Relaxed structures: I41md NbAs(001) on Pmmn RuB2(001)

7 cells of NbAs(001) on 6 of RuB2(001), with [2-10] along [210]; the film is strained by +0.1% and −4.6% in the plane and +2.7% along its normal. The learned potential PET-MAD placed the film on the substrate, for up to three pairs of terminations. DFT then relaxed up to 6 Å on each side of the interface, with the rest of the substrate held and the rest of the film rigid, and the same atoms of each slab alone.

The interface (28 As, 72 B, 28 Nb and 36 Ru atoms), relaxed in r2SCAN+rVV10:
164
Lattice="5.7218 4.6449 0 -5.7218 9.2898 0 0 0 35.84" pbc="T T F"
Ru -1.431 2.322 6.623
Ru 1.43 2.322 6.623
Ru -4.292 6.967 6.623
Ru -1.431 6.967 6.623
Ru 1.43 6.967 6.623
Ru -1.431 11.612 6.623
B -0.001 0.849 7.292
B 0 3.797 7.291
B 2.861 3.797 7.291
B -2.862 5.494 7.292
B -0.002 5.494 7.292
B 2.859 5.494 7.292
B -2.861 8.442 7.291
B 0 8.442 7.291
B 2.861 8.442 7.291
B -2.862 10.139 7.292
B -0.002 10.139 7.292
B 0 13.087 7.291
B 1.43 1.388 8.447
B -1.431 3.258 8.447
B 1.43 3.258 8.447
B -1.431 6.033 8.447
B 1.43 6.033 8.447
B 4.291 6.033 8.447
B -4.292 7.903 8.447
B -1.431 7.903 8.447
B 1.43 7.903 8.447
B -1.431 10.678 8.447
B 1.43 10.678 8.447
B -1.431 12.548 8.447
Ru 0 0 9.331
Ru -2.861 4.645 9.331
Ru 0 4.645 9.331
Ru 2.861 4.645 9.331
Ru -2.861 9.29 9.331
Ru 0 9.29 9.331
Ru -1.431 2.324 10.511
Ru 1.43 2.324 10.511
Ru -4.292 6.968 10.511
Ru -1.431 6.968 10.511
Ru 1.43 6.968 10.511
Ru -1.431 11.613 10.511
B 0 0.907 11.365
B 0 3.738 11.365
B 2.861 3.738 11.365
B -2.861 5.552 11.365
B 0 5.552 11.365
B 2.861 5.552 11.365
B -2.861 8.383 11.365
B 0 8.383 11.365
B 2.861 8.383 11.365
B -2.861 10.197 11.365
B 0 10.197 11.365
B 0 13.028 11.365
B 1.43 1.415 12.477
B -1.43 3.229 12.477
B 1.43 3.229 12.477
B -1.43 6.06 12.477
B 1.43 6.06 12.477
B 4.291 6.06 12.477
B -4.291 7.874 12.477
B -1.43 7.874 12.477
B 1.43 7.874 12.477
B -1.43 10.705 12.477
B 1.43 10.705 12.477
B -1.43 12.519 12.477
Ru -0.005 4.646 13.32
Ru 2.861 4.633 13.326
Ru -2.856 4.651 13.326
Ru -2.866 9.301 13.336
Ru 0.005 9.296 13.332
Ru -0.011 13.924 13.329
Ru 1.411 2.285 14.524
Ru 4.289 6.935 14.542
Ru -4.266 6.993 14.514
Ru -1.41 7.019 14.539
Ru 1.448 6.985 14.506
Ru -1.424 11.588 14.514
B -0.052 0.889 15.426
B -0.047 3.711 15.369
B 2.848 3.666 15.373
B 2.882 5.519 15.397
B -2.811 5.608 15.392
B -0.024 5.591 15.372
B -2.824 8.395 15.444
B 0.018 8.38 15.444
B 2.896 8.384 15.383
B -2.867 10.224 15.419
B 0.03 10.239 15.389
B -0.015 12.992 15.389
B 1.423 6.067 16.429
B 1.34 3.149 16.515
B 1.483 7.85 16.52
B -4.272 7.879 16.5
B -1.408 10.726 16.54
B 1.497 10.782 16.526
B -1.442 12.445 16.517
B 1.346 1.431 16.552
B -1.456 3.167 16.616
B -1.418 6.146 16.604
B 4.234 6.097 16.67
B -1.413 7.843 16.688
Ru 2.816 4.495 17.307
Ru -2.856 4.683 17.298
Ru 0.073 4.663 17.269
Ru 0.086 9.363 17.324
Ru -0.016 13.845 17.347
Ru -2.903 9.363 17.372
Nb 2.175 6.749 18.466
Nb 0.798 2.269 18.694
Nb -4.212 7.128 18.661
Nb -1.591 11.656 18.725
Nb -1.052 8.39 19.403
Nb -0.493 5.128 19.625
Nb 2.147 9.118 19.76
As 2.124 4.241 19.875
As -0.259 13.683 19.85
As -3.127 9.931 19.992
As -1.492 2.827 20.156
As 0.081 10.48 20.376
As -2.392 6.566 20.457
As 0.817 7.107 20.549
Nb 0.156 3.526 22.145
Nb 3.497 4.195 22.088
Nb -4.755 9.52 22.076
Nb -1.552 10.143 22.247
Nb 2.647 7.486 22.339
Nb -0.736 6.829 22.426
Nb 1.744 10.794 22.395
As 2.187 2.241 23.204
As -1.886 4.796 23.337
As 1.41 5.45 23.28
As 4.705 6.138 23.262
As -2.794 8.199 23.311
As 0.53 8.816 23.342
As -0.28 12.186 23.258
Nb -1.492 3.182 25.267
Nb 1.778 3.845 25.267
Nb 5.048 4.509 25.267
Nb -2.309 6.5 25.267
Nb 0.961 7.163 25.267
Nb -3.126 9.818 25.267
Nb 0.143 10.481 25.267
As 0.553 1.853 26.293
As -0.265 5.171 26.293
As 3.005 5.835 26.293
As -4.352 7.825 26.293
As -1.082 8.489 26.293
As 2.187 9.152 26.293
As -1.9 11.807 26.293
Nb 2.191 2.185 28.298
Nb -1.896 4.839 28.298
Nb 1.374 5.502 28.298
Nb 4.643 6.166 28.298
Nb -2.713 8.157 28.298
Nb 0.556 8.82 28.298
Nb -0.261 12.138 28.298
As 0.144 3.51 29.286
As 3.414 4.174 29.286
As -0.673 6.828 29.286
As 2.596 7.492 29.286
As -4.76 9.482 29.286
As -1.491 10.146 29.286
As 1.779 10.81 29.286

The strained slab of I41md NbAs(001) alone (28 As and 28 Nb atoms), relaxed in r2SCAN+rVV10:
56
Lattice="5.7218 4.6449 0 -5.7218 9.2898 0 0 0 23.04" pbc="T T F"
Nb 0.555 1.8 6.521
Nb -0.265 5.122 6.52
Nb 3.008 5.786 6.52
Nb -4.351 7.778 6.52
Nb -1.079 8.436 6.52
Nb 2.192 9.098 6.521
Nb -1.898 11.756 6.52
As -1.487 3.13 7.431
As 1.78 3.794 7.427
As 5.049 4.457 7.431
As -2.308 6.448 7.429
As 0.964 7.11 7.431
As -3.122 9.765 7.43
As 0.147 10.428 7.427
Nb 0.147 3.462 9.422
Nb 3.415 4.125 9.422
Nb -0.672 6.779 9.422
Nb 2.599 7.443 9.422
Nb -4.758 9.434 9.422
Nb -1.488 10.097 9.422
Nb 1.78 10.761 9.422
As 2.19 2.134 10.448
As -1.897 4.789 10.448
As 1.372 5.452 10.448
As 4.642 6.116 10.448
As -2.715 8.106 10.448
As 0.555 8.77 10.448
As -0.263 12.088 10.448
Nb -1.488 3.13 12.406
Nb 1.781 3.793 12.406
Nb 5.051 4.457 12.406
Nb -2.306 6.448 12.406
Nb 0.964 7.111 12.406
Nb -3.123 9.766 12.406
Nb 0.147 10.429 12.406
As 0.556 1.801 13.432
As -0.262 5.119 13.432
As 3.008 5.783 13.432
As -4.349 7.773 13.432
As -1.079 8.437 13.432
As 2.191 9.101 13.432
As -1.896 11.755 13.432
Nb 2.194 2.133 15.437
Nb -1.893 4.787 15.437
Nb 1.377 5.45 15.437
Nb 4.646 6.114 15.437
Nb -2.71 8.105 15.437
Nb 0.559 8.768 15.437
Nb -0.258 12.086 15.437
As 0.147 3.458 16.425
As 3.417 4.122 16.425
As -0.67 6.776 16.425
As 2.6 7.44 16.425
As -4.757 9.431 16.425
As -1.487 10.094 16.425
As 1.782 10.758 16.425
